Relaxed point defects in SiNaBa2Sr2S4 (P-4)

Each is one defect in a periodic cell, named by the atoms that it adds and removes. Nearby atoms may have rearranged, and its site needn't be the most stable one. Unless it was free, the lattice is the bulk crystal's, which may come from another functional.

One S vacancy (Ba16Na8S31Si8Sr16), relaxed in r2SCAN:
79
Lattice="0 0 12.4646 13.7254 0 12.4646 0 13.7254 12.4646" pbc="T T T"
Na 2.423 0.8 4.391
Si 1.127 0.412 7.139
S 6.226 2.11 7.695
Ba 3.361 3.409 7.694
S 0.602 4.888 7.929
Na 2.451 0.842 10.628
S 8.849 0.601 10.773
Sr 6.218 2.085 10.809
S 3.554 3.444 10.798
Sr 4.837 6.185 10.898
Ba 0.686 4.713 11.027
S 2.116 7.512 11.02
Si 1.156 0.385 13.344
Ba 9.016 0.676 13.9
S 6.221 2.088 13.926
Ba 3.361 3.403 13.928
Sr 7.538 4.827 14.026
S 4.812 6.209 14.017
Sr 6.253 8.853 14.013
S 10.278 3.54 14.127
Sr 2.049 7.499 14.128
S 0.604 4.881 14.159
Na 12.89 2.456 14.284
Na 0.813 11.264 14.331
S 8.849 0.601 17.005
Sr 6.214 2.079 17.043
S 3.546 3.425 17.028
S 4.869 13.112 16.998
S 7.534 4.823 17.138
Sr 4.838 6.176 17.13
Sr 8.898 7.542 17.132
S 6.183 8.9 17.117
Ba 10.32 3.368 17.233
S 11.624 6.235 17.227
S 2.124 7.49 17.231
Ba 0.684 4.706 17.267
Ba 3.41 10.362 17.253
Si 13.322 1.147 17.857
Si 0.359 12.584 17.887
Ba 9.021 0.692 20.134
Ba 4.708 13.048 20.131
S 4.823 6.196 20.247
S 8.898 7.543 20.24
Ba 10.367 10.327 20.153
S 7.491 11.619 20.156
Sr 7.539 4.842 20.258
Sr 11.642 6.23 20.34
Sr 6.185 8.889 20.256
S 10.276 3.567 20.359
Sr 2.081 7.511 20.352
S 13.128 8.859 20.38
S 3.432 10.18 20.377
Na 12.881 2.483 20.539
Na 0.824 11.283 20.549
Na 11.287 12.906 23.085
S 4.869 13.123 23.238
Sr 8.897 7.541 23.35
S 10.173 10.294 23.258
Sr 7.509 11.644 23.272
S 7.532 4.826 23.379
S 6.192 8.9 23.372
Ba 10.316 3.368 23.461
S 11.619 6.227 23.453
Ba 13.039 9.022 23.49
Ba 3.418 10.366 23.465
Si 13.353 1.146 24.057
Si 0.412 12.581 24.071
Si 12.597 13.339 25.796
Ba 10.363 10.324 26.386
S 7.474 11.61 26.392
Ba 4.685 13.044 26.361
S 8.905 7.525 26.471
Sr 11.635 6.206 26.578
S 13.083 8.818 26.597
Na 11.27 12.896 29.359
S 10.178 10.289 29.49
Sr 7.509 11.641 29.504
Ba 13.068 9.043 29.702
Si 12.565 13.374 32.09
